Relaxed structures from a DFT study of interstitial O in amorphous In-Zn oxide (In:Zn = 1:1)

They can include metastable forms and reference structures, such as a clean host or a free molecule. Learned potentials proposed many of the starting structures, and made any amorphous part.

A periodic cell (In36O91Zn36, charge -2), relaxed in r2SCAN:
163
Lattice="12.7925 0 0 0 12.7925 0 0 0 12.7925" pbc="T T T"
O 3.858 9.349 0.044
O 2.905 3.909 0.317
In 12.409 0.995 0.375
O 8.496 5.933 0.409
O 1.71 1.313 0.466
Zn 4.77 3.321 0.616
O 11.366 6.403 0.67
In 6.593 6.726 0.679
In 0.094 8.003 0.765
O 7.279 8.839 0.834
O 3.753 12.152 0.896
In 5.739 12.597 0.864
O 11.888 3.131 0.977
O 10.423 0.699 1.079
O 7.713 0.029 1.248
O 1.662 6.742 1.156
O 1.421 10.319 1.301
O 8.449 3.184 1.471
O 9.443 10.207 1.746
Zn 12.179 4.975 1.76
Zn 9.579 6.164 1.997
In 3.313 9.772 2.026
In 2.373 0.204 2.21
Zn 2.306 3.565 2.185
Zn 7.336 1.833 2.257
In 10.278 2.669 2.256
O 5.685 3.042 2.349
O 0.331 12.703 2.33
O 12.191 8.757 2.52
In 9.53 12.178 2.457
O 6.012 6.72 2.666
In 7.583 9.489 2.849
O 0.822 4.623 2.938
Zn 10.394 8.903 2.94
O 5.402 9.893 2.882
O 10.458 4.771 3.009
Zn 2.164 6.366 3.01
O 8.896 7.669 3.001
In 0.199 10.618 2.99
O 5.834 0.268 3.158
O 2.815 1.961 3.201
O 3.491 4.814 3.359
O 3.115 8.108 3.381
O 8.845 1.227 3.473
In 5.604 4.908 3.503
O 2.983 11.435 3.638
O 11.235 11.718 3.779
In 4.769 1.918 3.956
O 11.56 2.217 3.981
O 8.376 11.229 4.011
Zn 12.446 0.524 4.052
Zn 4.909 11.424 4.109
In 5.078 8.139 4.22
Zn 0.08 3.66 4.459
Zn 7.298 12.739 4.606
O 0.908 9.787 4.833
Zn 10.144 4.96 4.907
O 7.089 8.729 4.923
O 10.315 9.148 4.931
Zn 9.85 1.748 5.022
O 5.747 3.468 5.04
Zn 8.807 7.764 5.007
O 4.964 6.261 5.225
O 1.66 6.361 5.2
In 3.144 4.859 5.441
In 10.032 11.186 5.438
O 0.941 0.144 5.54
O 4.14 0.805 5.588
O 6.063 11.481 5.643
O 1.644 3.358 5.665
O 3.975 9.501 5.732
Zn 2.365 1.536 5.796
O 9.196 3.38 5.793
In 2.239 8.239 5.832
Zn 12.09 9.08 5.771
In 2.318 11.239 5.76
O 11.846 4.49 5.955
O 9.532 6.384 5.971
O 10.435 0.421 6.299
O 7.511 0.955 6.275
Zn 0.286 5.879 6.548
In 7.153 3.036 6.574
In 6.992 9.899 6.753
O 11.678 10.767 6.832
Zn 12.292 0.155 6.964
O 12.34 7.606 6.991
In 5.445 0.018 7.195
In 5.501 6.226 7.248
O 8.742 11.087 7.205
In 10.654 3.363 7.396
O 3.877 4.642 7.372
O 1.823 9.76 7.4
O 7.089 4.882 7.512
O 3.368 7.417 7.532
O 3.512 11.795 7.543
Zn 1.016 3.238 7.619
O 2.437 1.872 7.8
In 10.523 6.897 7.751
O 6.119 8.219 7.764
In 8.898 0.408 7.868
O 5.8 2.03 8.001
O 12.241 2.135 7.988
In 4.039 9.551 7.967
Zn 10.276 10.192 8.125
O 9.338 8.529 8.183
O 1.027 5.112 8.318
Zn 0.282 10.404 8.312
O 5.923 10.913 8.346
O 10.239 5.021 8.519
O 0.562 12.353 8.543
O 9.009 2.542 8.552
In 4.046 2.894 8.581
In 2.533 0.104 9.04
In 2.957 5.93 8.979
In 8.289 4.707 9.229
O 7.38 0.232 9.347
O 10.401 0.163 9.411
O 5.089 6.09 9.391
O 11.575 10.179 9.571
In 12.451 0.92 9.873
In 6.113 7.798 9.909
O 4.291 1.016 9.998
Zn 0.148 5.709 9.972
Zn 8.921 8.392 10.011
O 4.228 9.111 10.022
O 11.449 6.857 10.057
O 3.511 4.054 10.231
O 8.103 6.573 10.233
In 7.088 11.223 10.192
Zn 9.656 1.896 10.33
In 6.315 1.676 10.417
O 6.797 3.739 10.423
O 1.608 1.571 10.486
Zn 11.808 8.641 10.681
O 7.327 9.279 10.703
O 2.244 6.636 10.846
Zn 10.755 11.523 10.791
Zn 5.239 4.898 10.93
O 2.462 11.711 10.961
O 11.385 1.942 11.301
Zn 2.003 3.268 11.309
O 9.745 4.314 11.294
Zn 3.964 10.621 11.257
O 0.485 4.527 11.461
O 8.164 1.794 11.594
Zn 3.437 7.922 11.564
O 8.976 11.383 11.578
In 9.974 6.388 11.69
O 9.999 8.515 11.661
O 12.379 12.178 11.734
O 0.453 9.024 11.836
In 3.203 0.721 11.916
Zn 11.546 3.753 11.922
O 5.407 7.396 11.903
O 5.761 11.332 11.859
Zn 0.995 10.863 12.16
In 7.945 3.861 12.399
Zn 8.932 0.313 12.539
O 5.18 1.578 12.491
Zn 1.961 5.566 12.495
Zn 5.838 9.383 12.527
Zn 8.896 9.719 12.721
O 5.96 4.742 12.761

A periodic cell (In36O91Zn36, charge -2), relaxed in HSE06:
163
Lattice="12.7925 0 0 0 12.7925 0 0 0 12.7925" pbc="T T T"
O 3.864 9.352 0.048
O 2.905 3.897 0.32
In 12.4 0.982 0.389
O 1.696 1.266 0.446
O 8.486 5.923 0.406
Zn 4.78 3.33 0.602
O 11.337 6.359 0.69
In 6.595 6.717 0.673
In 0.021 7.918 0.749
O 7.273 8.831 0.837
In 5.758 12.628 0.819
O 3.796 12.198 0.88
O 11.873 3.105 0.992
O 10.421 0.683 1.091
O 1.618 6.725 1.163
O 7.705 0.029 1.254
O 1.513 10.499 1.346
O 8.452 3.161 1.454
Zn 12.154 4.93 1.802
O 9.406 10.231 1.752
Zn 9.564 6.159 1.997
In 3.334 9.762 2.029
In 2.361 0.158 2.18
Zn 2.301 3.547 2.196
Zn 7.328 1.84 2.271
In 10.265 2.648 2.261
O 5.672 3.062 2.342
O 12.183 8.835 2.436
O 0.317 12.735 2.355
In 9.525 12.185 2.473
O 6.02 6.693 2.658
In 7.581 9.497 2.838
Zn 10.398 8.952 2.936
O 5.41 9.89 2.884
O 0.821 4.609 2.957
O 10.43 4.752 3.014
Zn 2.177 6.364 3.003
O 8.912 7.694 2.979
In 0.212 10.643 2.98
O 5.859 0.305 3.169
O 2.828 1.923 3.156
O 3.153 8.099 3.337
O 3.486 4.807 3.388
O 8.855 1.234 3.472
In 5.59 4.907 3.51
O 3.006 11.45 3.662
O 11.231 11.708 3.782
In 4.757 1.928 3.937
O 11.546 2.22 3.995
O 8.382 11.235 4.024
Zn 12.434 0.526 4.073
Zn 4.931 11.45 4.074
In 5.082 8.137 4.218
Zn 0.072 3.654 4.482
Zn 7.302 12.745 4.616
O 0.918 9.779 4.813
Zn 10.126 4.928 4.917
O 7.08 8.744 4.913
O 10.324 9.155 4.926
Zn 9.842 1.738 5.039
O 5.785 3.459 5.01
Zn 8.807 7.782 4.97
O 4.965 6.27 5.232
O 1.671 6.382 5.22
In 10.034 11.183 5.443
In 3.13 4.872 5.454
O 0.94 0.135 5.558
O 4.154 0.86 5.595
O 6.049 11.493 5.64
O 1.65 3.362 5.675
O 3.967 9.475 5.742
In 2.313 11.225 5.749
Zn 2.361 1.527 5.815
O 9.2 3.365 5.825
Zn 12.102 9.088 5.765
O 9.485 6.377 5.933
In 2.243 8.238 5.878
O 11.837 4.496 5.976
O 10.435 0.405 6.308
O 7.535 0.959 6.283
In 7.145 3.028 6.564
Zn 0.292 5.88 6.564
In 6.973 9.916 6.739
O 11.676 10.758 6.834
Zn 12.289 0.16 6.986
O 12.303 7.592 6.976
In 5.419 0.022 7.175
In 5.506 6.23 7.245
O 8.737 11.074 7.199
In 10.652 3.372 7.42
O 3.885 4.647 7.365
O 1.817 9.764 7.396
O 7.071 4.864 7.51
O 3.493 11.804 7.528
Zn 1.019 3.24 7.63
O 3.36 7.423 7.563
In 10.48 6.889 7.682
O 2.443 1.879 7.812
O 6.122 8.224 7.752
In 8.9 0.406 7.874
O 5.793 2.015 7.981
O 12.236 2.152 8.007
In 4.038 9.558 7.966
Zn 10.279 10.174 8.118
O 9.355 8.511 8.196
O 1.043 5.119 8.329
Zn 0.276 10.424 8.319
O 5.91 10.927 8.327
O 10.214 5.046 8.503
O 9.024 2.544 8.561
In 4.057 2.893 8.564
O 0.565 12.366 8.562
In 2.538 0.112 9.042
In 2.97 5.926 8.988
In 8.275 4.706 9.216
O 7.392 0.227 9.357
O 10.411 0.166 9.402
O 5.099 6.102 9.38
O 11.571 10.166 9.578
In 12.46 0.923 9.89
In 6.112 7.808 9.895
O 4.296 1.017 9.991
Zn 0.151 5.703 9.98
Zn 8.925 8.359 10.021
O 4.24 9.127 10.013
O 11.459 6.839 10.131
O 3.527 4.05 10.205
O 8.091 6.553 10.228
In 7.081 11.221 10.176
Zn 9.658 1.892 10.333
In 6.319 1.668 10.41
O 6.809 3.718 10.403
O 1.617 1.572 10.479
Zn 11.798 8.642 10.704
O 7.33 9.283 10.657
Zn 10.758 11.529 10.784
Zn 5.264 4.886 10.898
O 2.278 6.627 10.856
O 2.472 11.72 10.956
O 11.389 1.932 11.306
Zn 2.011 3.274 11.29
O 9.747 4.307 11.306
Zn 3.966 10.628 11.268
O 0.49 4.518 11.466
O 8.16 1.787 11.592
Zn 3.47 7.925 11.552
O 8.977 11.381 11.573
In 9.962 6.37 11.689
O 9.984 8.492 11.681
O 12.375 12.185 11.742
O 5.777 11.328 11.846
In 3.204 0.723 11.909
Zn 11.552 3.737 11.936
O 5.432 7.408 11.895
O 0.411 9.042 11.91
Zn 0.995 10.878 12.192
In 7.952 3.85 12.394
Zn 8.926 0.306 12.549
O 5.188 1.589 12.457
Zn 1.964 5.556 12.503
Zn 5.847 9.382 12.518
O 5.976 4.741 12.732
Zn 8.892 9.723 12.72
